Relaxed structures from a DFT study of the perfect screw dislocation in GaAs (F-43m)

They can include metastable forms and reference structures, such as a clean host or a free molecule. Learned potentials proposed many of the starting structures, and made any amorphous part.

A clean dipole's atoms and cell (144 As and 144 Ga atoms), relaxed in r2SCAN:
288
Lattice="21.1901 -19.631 2.0036 20.6333 19.631 -2.0071 0 0 8.0168" pbc="T T T"
As 12.37 9.389 -0.941
Ga 28.62 10.259 -0.769
Ga 14.688 10.18 -0.678
As 17.026 6.093 -0.605
Ga 26.301 6.986 -0.638
As 26.301 9.44 -0.61
As 14.684 12.63 -0.61
As 23.988 6.157 -0.53
Ga 19.34 6.926 -0.527
As 19.335 9.38 -0.529
Ga 21.645 10.218 -0.505
As 21.631 12.671 -0.402
Ga 16.992 13.452 -0.431
Ga 23.939 13.51 -0.433
As 16.947 15.9 -0.207
As 23.88 15.962 -0.217
Ga 19.24 16.75 -0.138
As 1.989 -0.406 0.168
Ga 4.284 0.445 0.228
As 36.869 -0.482 0.328
Ga 39.165 0.376 0.257
Ga 12.53 -2.878 0.391
As 8.947 -0.383 0.399
As 4.249 2.894 0.436
As 31.235 -3.633 0.594
Ga 6.557 3.721 0.595
Ga 34.467 3.637 0.682
As 6.557 6.172 0.657
Ga 31.224 -6.09 0.842
Ga 32.128 0.402 0.845
As 34.454 6.097 0.804
As 32.136 2.854 0.905
Ga 8.875 6.971 0.893
Ga 11.199 10.225 1.012
As 11.225 2.855 1.095
Ga 29.787 6.97 1.108
Ga 10.313 -6.09 1.16
Ga 11.217 0.403 1.155
As 13.542 6.098 1.196
As 29.789 9.427 1.188
Ga 13.556 3.637 1.318
As 27.469 6.172 1.344
As 15.856 9.364 1.348
As 7.988 -6.912 1.365
As 10.323 -3.632 1.408
Ga 27.468 3.721 1.406
Ga 15.86 6.91 1.371
Ga 25.128 10.247 1.422
As 18.212 2.829 1.541
As 20.509 6.123 1.489
Ga 22.819 6.961 1.478
As 22.815 9.415 1.488
Ga 18.169 10.188 1.472
As 25.117 12.702 1.534
Ga 33.442 -2.877 1.611
As 29.859 -0.383 1.602
As 25.161 2.894 1.566
Ga 20.52 3.67 1.583
As 18.158 12.64 1.566
Ga 20.462 13.48 1.624
Ga 5.539 -2.808 1.744
As 15.957 -0.481 1.673
Ga 18.253 0.376 1.743
As 22.901 -0.406 1.835
Ga 25.196 0.445 1.774
As 20.41 15.931 1.832
Ga 22.704 16.782 1.835
As 20.688 -3.7 2.173
Ga 16.053 -2.909 2.184
Ga 22.983 -2.848 2.17
As 5.454 -0.379 2.207
As 40.344 -0.44 2.213
Ga 0.818 0.411 2.206
As 27.636 -3.644 2.342
Ga 20.798 -15.961 2.423
As 18.436 -6.991 2.44
Ga 20.74 -6.15 2.382
As 13.754 -3.734 2.4
Ga 29.926 -2.783 2.387
Ga 35.663 0.33 2.409
Ga 7.751 0.459 2.406
As 18.491 -16.802 2.466
As 20.787 -13.508 2.517
Ga 23.098 -12.67 2.528
As 23.093 -10.216 2.518
Ga 18.447 -9.443 2.535
As 25.395 -6.929 2.471
Ga 16.138 -12.72 2.636
Ga 25.406 -9.384 2.583
Ga 13.792 -6.18 2.628
Ga 27.711 -6.102 2.584
As 33.369 -0.54 2.643
As 35.635 2.796 2.628
As 7.73 2.907 2.616
As 16.134 -10.266 2.659
As 30.067 -10.204 2.817
As 32.396 -6.95 2.922
As 10.049 6.142 2.949
Ga 33.286 6.932 2.856
Ga 11.478 -9.405 2.996
Ga 10.037 3.687 3.022
Ga 30.949 3.687 2.987
As 11.484 -6.95 3.089
As 30.961 6.141 3.06
As 12.37 9.389 3.067
Ga 12.374 6.932 3.153
Ga 28.62 10.259 3.24
Ga 14.688 10.18 3.331
Ga 34.704 -6.18 3.382
Ga 6.8 -6.101 3.428
As 12.457 -0.539 3.367
As 14.723 2.797 3.38
As 28.642 2.907 3.394
As 17.026 6.094 3.403
Ga 26.301 6.986 3.371
As 26.301 9.44 3.398
As 14.684 12.63 3.399
Ga 17.035 3.636 3.507
As 23.987 6.157 3.479
Ga 19.34 6.926 3.482
As 19.335 9.381 3.479
Ga 21.645 10.218 3.504
As 34.666 -3.735 3.611
Ga 9.015 -2.783 3.623
Ga 14.752 0.33 3.6
Ga 28.663 0.459 3.604
As 21.69 2.862 3.609
Ga 23.995 3.705 3.564
As 21.631 12.671 3.606
Ga 16.992 13.452 3.577
Ga 23.939 13.51 3.576
As 6.725 -3.643 3.669
Ga 36.965 -2.909 3.826
As 19.433 -0.44 3.795
As 26.366 -0.379 3.803
Ga 21.73 0.412 3.805
As 16.947 15.9 3.802
As 23.879 15.962 3.791
Ga 19.24 16.75 3.87
Ga 19.518 -2.88 4.143
As 17.225 -3.731 4.213
As 24.158 -3.669 4.222
As 1.989 -0.406 4.176
Ga 4.284 0.445 4.236
Ga 26.451 -2.808 4.267
As 36.869 -0.482 4.336
Ga 39.165 0.376 4.265
As 21.968 -16.769 4.406
Ga 24.273 -15.926 4.45
As 21.909 -6.96 4.408
Ga 17.271 -6.179 4.438
Ga 24.217 -6.121 4.437
Ga 12.531 -2.876 4.399
As 8.947 -0.383 4.407
As 4.249 2.894 4.444
Ga 17.313 -15.995 4.508
As 24.266 -13.474 4.535
Ga 19.618 -12.705 4.533
As 19.613 -10.25 4.535
Ga 21.924 -9.413 4.51
As 17.305 -13.538 4.612
Ga 26.579 -12.645 4.643
As 26.579 -10.191 4.615
As 14.963 -7 4.617
As 28.899 -6.912 4.646
As 31.235 -3.633 4.602
Ga 6.557 3.721 4.604
Ga 14.967 -9.451 4.685
Ga 34.467 3.637 4.691
As 6.557 6.172 4.666
Ga 28.898 -9.372 4.773
As 34.454 6.098 4.813
As 12.648 -10.242 4.949
Ga 31.224 -6.09 4.851
Ga 32.128 0.402 4.854
As 32.136 2.854 4.914
Ga 8.875 6.971 4.902
Ga 11.199 10.225 5.02
As 11.224 2.855 5.104
Ga 29.787 6.971 5.116
Ga 10.313 -6.089 5.169
Ga 11.216 0.403 5.164
As 13.542 6.098 5.205
As 29.789 9.427 5.196
Ga 13.556 3.637 5.327
As 7.988 -6.912 5.374
As 10.323 -3.632 5.417
Ga 27.468 3.721 5.415
As 27.469 6.172 5.353
Ga 15.86 6.91 5.38
As 15.856 9.364 5.356
Ga 25.128 10.247 5.431
As 18.212 2.829 5.549
As 20.509 6.123 5.498
Ga 22.82 6.961 5.486
As 22.815 9.415 5.496
Ga 18.169 10.188 5.48
As 25.117 12.702 5.542
Ga 33.442 -2.878 5.62
As 29.859 -0.383 5.611
As 25.161 2.894 5.575
Ga 20.52 3.67 5.592
As 18.158 12.64 5.575
Ga 20.462 13.48 5.632
As 15.958 -0.481 5.681
Ga 5.539 -2.808 5.753
As 22.901 -0.406 5.843
Ga 18.253 0.376 5.752
Ga 25.195 0.445 5.783
As 20.41 15.931 5.841
Ga 22.704 16.782 5.843
As 20.688 -3.7 6.181
Ga 16.053 -2.908 6.192
Ga 22.983 -2.848 6.178
As 5.453 -0.379 6.216
As 40.345 -0.44 6.222
Ga 0.818 0.411 6.214
Ga 20.798 -15.961 6.431
As 18.436 -6.991 6.448
Ga 20.74 -6.15 6.39
As 13.754 -3.734 6.408
As 27.636 -3.643 6.351
Ga 29.926 -2.783 6.396
Ga 35.664 0.33 6.418
Ga 7.751 0.458 6.415
As 18.491 -16.802 6.475
As 20.787 -13.508 6.525
Ga 23.098 -12.67 6.536
As 23.093 -10.216 6.526
Ga 18.447 -9.443 6.543
As 25.395 -6.929 6.479
Ga 16.138 -12.721 6.644
Ga 25.406 -9.384 6.591
Ga 13.792 -6.18 6.637
Ga 27.711 -6.102 6.592
As 35.635 2.796 6.637
As 7.73 2.906 6.624
As 16.134 -10.267 6.667
As 33.369 -0.54 6.651
As 30.067 -10.204 6.825
As 32.396 -6.95 6.93
Ga 33.285 6.932 6.865
Ga 11.478 -9.405 7.004
Ga 10.037 3.687 7.031
Ga 30.949 3.686 6.995
As 10.049 6.141 6.958
As 11.484 -6.95 7.098
As 30.961 6.141 7.069
Ga 12.374 6.932 7.161
Ga 34.704 -6.18 7.391
Ga 6.8 -6.101 7.436
As 12.458 -0.54 7.376
As 14.723 2.796 7.389
As 28.642 2.906 7.402
Ga 17.035 3.636 7.516
As 34.666 -3.734 7.62
Ga 9.015 -2.783 7.631
Ga 14.752 0.33 7.608
Ga 28.663 0.458 7.612
As 21.69 2.863 7.617
Ga 23.995 3.705 7.573
As 6.725 -3.643 7.677
Ga 36.965 -2.909 7.834
As 19.433 -0.439 7.804
As 26.365 -0.379 7.812
Ga 21.73 0.412 7.814
As 17.225 -3.731 8.221
As 24.158 -3.669 8.23
Ga 19.518 -2.88 8.152
Ga 26.45 -2.809 8.275
As 21.968 -16.769 8.414
As 21.909 -6.96 8.416
Ga 17.271 -6.179 8.446
Ga 24.217 -6.121 8.446
Ga 17.313 -15.995 8.516
Ga 24.273 -15.926 8.458
As 24.266 -13.474 8.544
Ga 19.618 -12.705 8.541
As 19.613 -10.251 8.544
Ga 21.924 -9.413 8.519
As 17.305 -13.538 8.621
As 26.579 -10.191 8.624
As 14.963 -7.001 8.625
Ga 26.579 -12.645 8.651
Ga 14.967 -9.451 8.693
As 28.899 -6.912 8.655
Ga 28.898 -9.372 8.781
As 12.648 -10.242 8.957

A clean dipole's atoms and cell (144 As and 144 Ga atoms), relaxed in r2SCAN:
288
Lattice="21.2493 -19.6576 2.0034 20.655 19.6576 -2.0062 0 0 8.0168" pbc="T T T"
Ga 30.106 10.233 -0.972
As 27.776 9.466 -0.755
Ga 13.84 6.888 -0.676
As 13.844 9.342 -0.745
As 25.466 6.182 -0.563
Ga 16.157 10.178 -0.596
Ga 23.125 10.261 -0.567
As 16.155 12.633 -0.56
Ga 25.43 13.558 -0.592
As 18.511 6.124 -0.504
Ga 20.822 6.965 -0.486
As 20.811 9.42 -0.528
As 23.115 12.718 -0.506
Ga 18.463 13.475 -0.472
Ga 18.541 3.671 -0.36
As 18.44 15.929 -0.324
Ga 20.739 16.784 -0.295
Ga 40.732 0.402 0.026
As 20.663 19.233 -0.03
Ga 5.789 0.483 0.112
Ga 29.993 0.556 0.299
As 25.699 -3.656 0.386
Ga 14.123 -2.955 0.381
As 5.689 2.923 0.385
Ga 35.981 3.608 0.431
Ga 28.013 -2.809 0.471
As 33.673 2.733 0.602
Ga 8.004 3.696 0.62
As 11.854 -3.883 0.693
As 8.009 6.162 0.733
As 30.404 -6.947 0.839
Ga 11.811 -6.298 0.773
Ga 31.286 6.955 0.906
As 10.336 9.4 0.984
As 31.291 9.413 0.983
As 9.46 -6.97 1.119
Ga 10.33 6.939 1.063
Ga 32.711 -6.147 1.2
As 28.941 6.254 1.217
Ga 12.667 10.173 1.211
As 32.697 -3.662 1.295
As 12.728 2.784 1.331
Ga 28.95 3.832 1.295
Ga 26.616 10.28 1.293
As 15.018 6.091 1.375
Ga 24.303 6.999 1.449
As 17.325 9.378 1.426
As 24.297 9.454 1.421
As 26.617 12.741 1.364
Ga 14.981 13.449 1.43
Ga 7.041 -2.767 1.528
Ga 15.032 3.633 1.521
As 21.992 6.156 1.526
Ga 17.333 6.922 1.476
Ga 19.638 10.217 1.476
As 19.626 12.672 1.527
Ga 21.935 13.515 1.523
As 4.74 -3.64 1.586
Ga 35.031 -2.926 1.584
As 26.662 2.907 1.579
As 10.712 -0.568 1.659
As 19.711 2.851 1.681
Ga 22.014 3.7 1.666
As 21.9 15.967 1.682
As 34.889 -0.482 1.904
Ga 12.946 0.368 1.918
Ga 26.606 0.439 1.898
As 17.504 -0.453 2.024
As 24.339 -0.397 1.982
Ga 2.284 0.439 2.005
Ga 19.796 0.404 1.97
Ga 37.216 0.374 2.005
As 6.958 -0.332 2.095
As 20.008 -16.806 2.293
Ga 22.311 -15.952 2.308
As 22.196 -3.692 2.287
Ga 17.57 -2.904 2.275
Ga 24.497 -2.837 2.324
As 22.284 -13.498 2.445
As 19.922 -6.989 2.442
Ga 22.231 -6.145 2.445
As 15.27 -3.752 2.403
As 37.169 2.815 2.387
Ga 4.534 3.731 2.407
Ga 17.625 -12.744 2.492
Ga 24.596 -12.661 2.518
As 17.619 -10.286 2.543
As 24.593 -10.203 2.547
Ga 19.933 -9.445 2.492
Ga 15.28 -6.205 2.539
As 15.309 -13.585 2.591
As 26.911 -6.905 2.606
As 29.267 -3.628 2.611
Ga 10.612 -2.913 2.612
Ga 26.906 -9.36 2.679
As 9.176 3.012 2.722
Ga 32.476 3.636 2.742
Ga 12.966 -9.477 2.759
As 12.969 -7.027 2.773
Ga 29.241 -6.098 2.785
As 32.476 6.102 2.836
Ga 30.027 0.605 2.905
Ga 30.112 10.248 3.039
Ga 9.076 0.607 3.069
As 11.523 6.108 3.136
As 33.92 -7.033 3.199
Ga 8.289 -6.1 3.188
Ga 11.524 3.64 3.23
As 30.128 3.009 3.252
Ga 13.842 6.917 3.336
Ga 27.781 7.011 3.277
As 13.832 9.379 3.268
As 27.783 9.466 3.27
As 8.315 -3.63 3.362
Ga 31.565 -2.913 3.361
As 25.467 6.188 3.448
Ga 16.152 10.19 3.413
Ga 23.122 10.253 3.442
As 16.144 12.646 3.449
Ga 25.427 13.549 3.409
As 18.505 6.113 3.504
Ga 20.816 6.957 3.52
As 20.808 9.413 3.479
As 23.114 12.709 3.5
Ga 18.456 13.484 3.538
As 36.221 -3.754 3.569
Ga 3.544 -2.833 3.649
As 16.219 2.81 3.585
Ga 18.53 3.657 3.65
Ga 25.488 3.734 3.566
Ga 38.522 -2.905 3.697
As 23.185 2.889 3.689
As 18.426 15.939 3.688
Ga 20.727 16.791 3.719
As 38.455 -0.454 3.947
As 27.909 -0.334 3.878
As 3.386 -0.394 3.992
As 20.96 -0.423 3.998
Ga 16.265 0.371 3.967
Ga 23.237 0.44 3.968
Ga 40.748 0.402 4.001
As 20.636 19.24 3.995
As 13.937 -0.483 4.069
Ga 5.654 0.44 4.075
Ga 33.899 0.369 4.056
As 23.481 -16.77 4.288
Ga 18.826 -15.999 4.328
As 18.737 -3.727 4.293
Ga 21.037 -2.872 4.263
As 31.665 -0.568 4.314
Ga 18.761 -6.18 4.44
As 25.69 -3.639 4.391
Ga 14.078 -2.927 4.389
Ga 27.992 -2.769 4.446
As 5.71 2.908 4.395
As 18.801 -13.542 4.474
As 25.762 -13.473 4.528
Ga 21.113 -12.697 4.458
As 21.105 -10.241 4.498
Ga 23.419 -9.399 4.535
As 16.453 -7.022 4.528
As 23.411 -6.942 4.475
Ga 35.984 3.633 4.456
Ga 14.145 -12.763 4.642
Ga 16.457 -9.476 4.564
Ga 25.726 -6.098 4.564
As 33.68 2.784 4.643
Ga 28.075 -12.654 4.699
As 14.145 -10.311 4.712
As 28.076 -10.202 4.706
As 11.745 -3.662 4.679
Ga 7.998 3.833 4.68
Ga 11.759 -6.147 4.774
As 7.988 6.255 4.757
Ga 30.402 -9.423 4.936
As 30.411 -6.969 4.853
Ga 31.282 6.938 4.906
As 10.339 9.412 4.994
As 31.288 9.399 4.985
As 9.451 -6.946 5.137
Ga 10.334 6.955 5.07
Ga 32.764 -6.299 5.199
As 28.962 6.162 5.238
As 32.806 -3.884 5.28
Ga 12.666 10.183 5.253
Ga 26.604 10.289 5.299
As 12.722 2.734 5.369
Ga 28.956 3.696 5.353
As 15.013 6.073 5.379
As 17.324 9.375 5.43
As 24.292 9.449 5.431
As 26.6 12.741 5.376
Ga 7.061 -2.81 5.501
Ga 15.03 3.608 5.537
As 21.986 6.157 5.533
Ga 17.328 6.916 5.484
Ga 24.297 6.993 5.46
Ga 19.638 10.216 5.482
As 19.63 12.674 5.53
Ga 14.981 13.446 5.453
Ga 21.942 13.519 5.528
As 4.747 -3.655 5.585
Ga 35.074 -2.956 5.591
As 26.641 2.923 5.588
Ga 9.041 0.555 5.674
As 19.71 2.851 5.686
Ga 22.013 3.704 5.67
As 21.912 15.975 5.682
As 35.14 -0.506 5.933
Ga 19.779 0.401 5.946
Ga 26.741 0.484 5.861
As 17.498 -0.461 5.971
As 6.832 -0.389 6.025
As 24.438 -0.38 5.987
Ga 37.381 0.376 6.018
Ga 12.852 0.329 6.133
Ga 2.276 0.439 6.05
As 20.008 -16.808 6.296
Ga 22.31 -15.959 6.31
As 22.209 -3.682 6.303
Ga 17.561 -2.909 6.269
Ga 24.512 -2.823 6.341
As 15.262 -3.762 6.384
As 37.196 2.811 6.388
Ga 4.531 3.73 6.389
As 22.287 -13.504 6.451
Ga 17.63 -12.734 6.504
Ga 24.598 -12.663 6.527
Ga 19.937 -9.437 6.504
As 19.928 -6.981 6.455
Ga 15.277 -6.215 6.534
Ga 22.239 -6.137 6.457
As 15.316 -13.567 6.612
As 17.624 -10.277 6.557
As 24.589 -10.209 6.554
As 26.9 -6.929 6.607
As 29.223 -3.653 6.588
Ga 12.961 -9.483 6.733
Ga 26.907 -9.386 6.681
As 12.959 -7.028 6.72
As 9.171 2.869 6.654
Ga 29.22 -6.111 6.782
Ga 10.61 -3.015 6.826
Ga 32.434 3.643 6.784
As 31.648 -0.592 6.906
As 32.46 6.107 6.851
As 10.697 -0.59 7.083
As 11.508 6.101 7.139
Ga 8.268 -6.108 7.21
Ga 31.561 -3.017 7.164
Ga 11.481 3.639 7.206
As 33.913 -7.022 7.27
As 30.124 2.871 7.336
Ga 27.772 7.019 7.251
As 8.272 -3.651 7.403
As 36.215 -3.759 7.606
As 16.242 2.816 7.601
Ga 25.482 3.727 7.602
Ga 38.514 -2.908 7.721
Ga 3.561 -2.825 7.651
As 23.176 2.888 7.695
Ga 33.804 0.327 7.856
Ga 23.228 0.438 7.941
As 38.451 -0.461 8.019
As 3.486 -0.382 8.004
As 20.933 -0.419 7.99
As 27.785 -0.389 7.964
Ga 16.429 0.38 7.971
As 14.188 -0.505 8.057
As 23.474 -16.768 8.3
Ga 18.839 -15.989 8.337
As 18.722 -3.721 8.298
Ga 21.024 -2.868 8.266
Ga 18.752 -6.176 8.448
As 18.809 -13.537 8.481
As 25.764 -13.472 8.54
Ga 21.119 -12.696 8.463
As 21.108 -10.242 8.506
Ga 23.421 -9.402 8.544
As 16.44 -7.015 8.538
As 23.411 -6.947 8.485
Ga 16.447 -9.472 8.574
Ga 25.725 -6.11 8.572
Ga 14.131 -12.747 8.654
Ga 28.072 -12.631 8.743
As 14.125 -10.284 8.721
As 28.077 -10.182 8.731
Ga 30.409 -9.411 8.948

A clean dipole's atoms and cell (144 As and 144 Ga atoms), relaxed in r2SCAN:
288
Lattice="21.2185 -19.6427 2.294 20.6459 19.6427 -1.9412 0 0 8.0168" pbc="T T T"
As 12.402 9.35 -0.689
Ga 28.648 10.269 -0.595
As 17.053 6.092 -0.465
Ga 26.325 7.009 -0.512
As 26.323 9.461 -0.464
Ga 14.719 10.163 -0.481
As 24.013 6.169 -0.407
Ga 19.365 6.933 -0.392
As 19.359 9.39 -0.373
Ga 21.67 10.232 -0.359
As 14.712 12.617 -0.357
Ga 23.959 13.526 -0.285
As 21.65 12.687 -0.249
Ga 17.012 13.467 -0.235
As 23.895 15.98 -0.087
As 16.968 15.917 0.025
Ga 19.259 16.771 0.03
As 1.986 -0.396 0.193
Ga 4.285 0.451 0.261
As 4.253 2.903 0.443
Ga 12.533 -2.878 0.5
As 8.955 -0.377 0.453
Ga 39.207 0.397 0.617
Ga 6.562 3.73 0.624
As 36.908 -0.454 0.679
As 6.566 6.183 0.669
Ga 34.491 3.646 0.949
Ga 8.887 6.974 0.95
As 34.482 6.108 1.046
Ga 32.148 0.369 1.051
As 32.168 2.834 1.112
As 31.372 -3.864 1.195
Ga 11.223 0.402 1.235
As 11.241 2.85 1.172
Ga 11.199 10.229 1.25
Ga 10.319 -6.087 1.28
As 13.58 6.06 1.344
Ga 29.823 6.972 1.286
Ga 13.58 3.608 1.438
As 29.816 9.432 1.366
As 7.995 -6.911 1.465
Ga 31.273 -6.287 1.468
As 10.319 -3.626 1.503
Ga 27.492 3.745 1.467
As 27.494 6.192 1.461
Ga 15.89 6.898 1.52
As 15.891 9.353 1.531
As 29.839 -0.41 1.581
As 25.186 2.905 1.649
As 20.532 6.134 1.622
Ga 22.845 6.973 1.604
As 22.837 9.429 1.633
Ga 18.199 10.194 1.635
Ga 25.152 10.262 1.571
As 18.231 2.833 1.658
Ga 20.54 3.678 1.693
As 18.183 12.649 1.749
As 25.134 12.719 1.685
Ga 5.545 -2.806 1.811
As 15.966 -0.482 1.782
Ga 18.261 0.379 1.847
Ga 25.205 0.451 1.822
Ga 20.486 13.496 1.781
As 22.903 -0.392 1.905
As 20.443 15.948 1.983
Ga 22.733 16.802 1.967
As 27.499 -3.664 2.222
Ga 33.524 -2.94 2.151
Ga 22.959 -2.839 2.191
As 5.456 -0.373 2.245
Ga 0.818 0.423 2.225
As 20.67 -3.7 2.257
Ga 16.047 -2.909 2.301
Ga 20.743 -6.146 2.542
As 13.751 -3.739 2.516
Ga 7.755 0.462 2.454
As 18.443 -6.995 2.6
Ga 29.706 -2.719 2.582
As 40.38 -0.424 2.584
As 18.521 -16.795 2.715
Ga 20.83 -15.959 2.689
As 23.118 -10.218 2.747
Ga 18.464 -9.446 2.728
As 25.412 -6.93 2.671
Ga 35.693 0.345 2.742
As 7.738 2.911 2.65
As 20.814 -13.507 2.755
Ga 16.156 -12.725 2.837
Ga 23.126 -12.67 2.786
As 16.149 -10.27 2.836
Ga 25.432 -9.383 2.837
Ga 13.8 -6.183 2.769
Ga 27.723 -6.081 2.766
As 33.386 -0.532 2.895
As 35.666 2.811 2.905
As 10.067 6.137 3.015
Ga 11.491 -9.405 3.137
Ga 10.046 3.684 3.089
Ga 33.317 6.947 3.088
As 30.11 -10.209 3.152
As 11.489 -6.947 3.214
Ga 30.999 3.686 3.176
As 30.997 6.146 3.25
Ga 12.4 6.894 3.288
As 12.409 9.344 3.257
Ga 28.647 10.266 3.413
Ga 6.807 -6.099 3.523
As 12.469 -0.545 3.458
Ga 28.669 0.556 3.55
As 14.744 2.788 3.503
As 28.655 2.977 3.457
As 17.053 6.091 3.549
Ga 26.331 6.991 3.5
As 26.326 9.449 3.545
Ga 14.718 10.168 3.513
As 32.412 -6.929 3.621
Ga 17.055 3.633 3.629
As 24.014 6.169 3.6
Ga 19.364 6.934 3.619
As 19.359 9.391 3.641
As 14.715 12.623 3.623
As 6.726 -3.638 3.743
Ga 9.019 -2.779 3.704
Ga 14.762 0.323 3.713
As 21.712 2.871 3.712
Ga 24.021 3.715 3.654
Ga 21.669 10.232 3.653
Ga 23.957 13.529 3.725
As 26.382 -0.37 3.822
As 21.649 12.687 3.765
Ga 17.017 13.469 3.759
Ga 34.746 -6.194 3.925
As 19.438 -0.435 3.894
Ga 21.736 0.417 3.886
As 23.895 15.982 3.93
As 16.96 15.922 3.97
Ga 19.256 16.772 4.003
As 34.613 -3.748 4.217
Ga 19.514 -2.878 4.237
Ga 26.322 -2.835 4.171
As 1.99 -0.396 4.2
As 17.223 -3.734 4.327
As 24.057 -3.673 4.256
Ga 36.942 -2.894 4.318
Ga 4.287 0.451 4.269
Ga 12.53 -2.878 4.51
As 8.954 -0.374 4.461
As 4.253 2.901 4.451
As 21.911 -6.965 4.58
Ga 17.279 -6.18 4.591
Ga 24.211 -6.111 4.608
Ga 39.196 0.387 4.624
Ga 6.561 3.724 4.631
As 21.999 -16.767 4.68
Ga 17.336 -15.997 4.746
Ga 24.306 -15.927 4.741
As 19.63 -10.255 4.737
Ga 21.94 -9.416 4.728
As 36.884 -0.454 4.694
As 6.562 6.174 4.677
As 17.325 -13.54 4.822
As 24.3 -13.472 4.802
Ga 19.64 -12.709 4.763
As 14.971 -7.003 4.763
Ga 26.615 -12.641 4.936
As 26.621 -10.183 4.884
Ga 14.983 -9.452 4.855
As 28.984 -6.898 4.911
Ga 32.192 0.369 5.028
Ga 34.5 3.653 4.954
Ga 8.881 6.96 4.958
As 12.662 -10.238 5.097
Ga 28.946 -9.365 5.094
As 32.184 2.837 5.115
As 34.486 6.113 5.053
Ga 29.75 -2.672 5.188
Ga 11.224 0.406 5.243
As 11.239 2.856 5.18
Ga 10.318 -6.088 5.288
Ga 29.821 6.973 5.298
Ga 11.252 10.075 5.252
Ga 13.573 3.631 5.446
As 13.563 6.093 5.354
As 29.815 9.433 5.376
As 7.994 -6.913 5.472
As 10.316 -3.627 5.51
As 29.844 -0.264 5.514
Ga 27.497 3.729 5.51
As 27.497 6.182 5.486
Ga 15.883 6.906 5.527
As 15.879 9.363 5.538
As 20.535 6.132 5.629
Ga 22.846 6.971 5.613
As 22.84 9.427 5.641
Ga 18.19 10.201 5.644
Ga 25.153 10.263 5.575
Ga 31.279 -6.185 5.682
As 18.233 2.83 5.665
As 25.183 2.907 5.66
Ga 20.541 3.677 5.699
As 25.136 12.719 5.691
Ga 5.544 -2.805 5.825
As 15.968 -0.487 5.79
Ga 25.206 0.454 5.804
As 18.17 12.657 5.758
Ga 20.476 13.501 5.79
As 22.905 -0.394 5.917
Ga 18.262 0.376 5.856
As 20.407 15.953 5.989
Ga 22.709 16.801 5.976
As 27.629 -3.609 6.152
Ga 22.942 -2.84 6.237
Ga 0.817 0.421 6.231
As 20.659 -3.7 6.284
Ga 16.049 -2.913 6.304
As 5.456 -0.372 6.255
Ga 33.621 -2.903 6.365
As 13.751 -3.74 6.521
Ga 7.755 0.462 6.464
As 18.444 -6.994 6.61
Ga 20.746 -6.146 6.554
As 31.384 -3.838 6.619
As 40.38 -0.425 6.589
As 18.514 -16.802 6.723
Ga 20.825 -15.963 6.697
Ga 18.465 -9.444 6.738
As 25.406 -6.915 6.673
Ga 27.704 -6.04 6.738
As 7.738 2.912 6.66
As 20.814 -13.508 6.763
Ga 16.159 -12.721 6.846
Ga 23.127 -12.668 6.793
As 16.151 -10.268 6.845
As 23.121 -10.213 6.753
Ga 25.436 -9.374 6.842
Ga 13.799 -6.183 6.776
Ga 35.696 0.37 6.762
As 33.394 -0.485 6.933
As 35.673 2.829 6.918
As 10.068 6.137 7.028
Ga 11.49 -9.406 7.146
Ga 10.046 3.684 7.102
Ga 33.314 6.939 7.096
As 30.119 -10.232 7.169
As 11.488 -6.948 7.223
Ga 30.995 3.671 7.18
As 30.993 6.133 7.256
Ga 12.398 6.897 7.332
Ga 6.809 -6.1 7.53
As 12.469 -0.545 7.465
As 14.745 2.786 7.502
As 28.676 2.886 7.48
As 32.521 -7.153 7.608
Ga 28.675 0.42 7.61
Ga 17.056 3.633 7.635
Ga 9.023 -2.78 7.711
Ga 14.763 0.322 7.716
As 21.708 2.875 7.721
Ga 24.017 3.713 7.665
As 6.731 -3.64 7.751
As 26.36 -0.354 7.831
Ga 34.788 -6.224 7.934
As 19.438 -0.435 7.904
Ga 21.736 0.422 7.893
Ga 26.459 -2.791 8.129
As 34.862 -3.772 8.249
As 17.209 -3.736 8.338
As 24.158 -3.659 8.251
Ga 19.493 -2.878 8.25
Ga 37.106 -2.89 8.336
As 21.923 -6.956 8.59
Ga 17.275 -6.182 8.6
Ga 24.226 -6.1 8.622
As 21.997 -16.77 8.687
Ga 24.304 -15.93 8.748
As 19.637 -10.249 8.745
Ga 21.949 -9.41 8.737
Ga 17.342 -15.988 8.756
As 17.33 -13.532 8.83
As 24.295 -13.477 8.81
Ga 19.645 -12.703 8.771
As 14.968 -7.006 8.771
Ga 26.609 -12.649 8.943
As 26.607 -10.195 8.889
Ga 14.98 -9.456 8.863
As 28.938 -6.921 8.889
As 12.659 -10.244 9.106
Ga 28.925 -9.375 9.09
